Relaxed crystal structures

CsDyS2 (P63/mmc), relaxed in r2SCAN:
{"group": "P6_3/mmc", "cell": {"a": 4.079, "c": 16.089}, "sites": [["Cs", "2c", "1/3", "2/3", 0.25], ["Dy", "2a", 0, 0, 0], ["S", "4f", "1/3", "2/3", 0.5909]]}

KTlO2 (P63/mmc), relaxed in r2SCAN:
{"group": "P6_3/mmc", "cell": {"a": 3.441, "c": 12.254}, "sites": [["K", "2c", "1/3", "2/3", 0.25], ["Tl", "2a", 0, 0, 0], ["O", "4f", "1/3", "2/3", 0.5979]]}
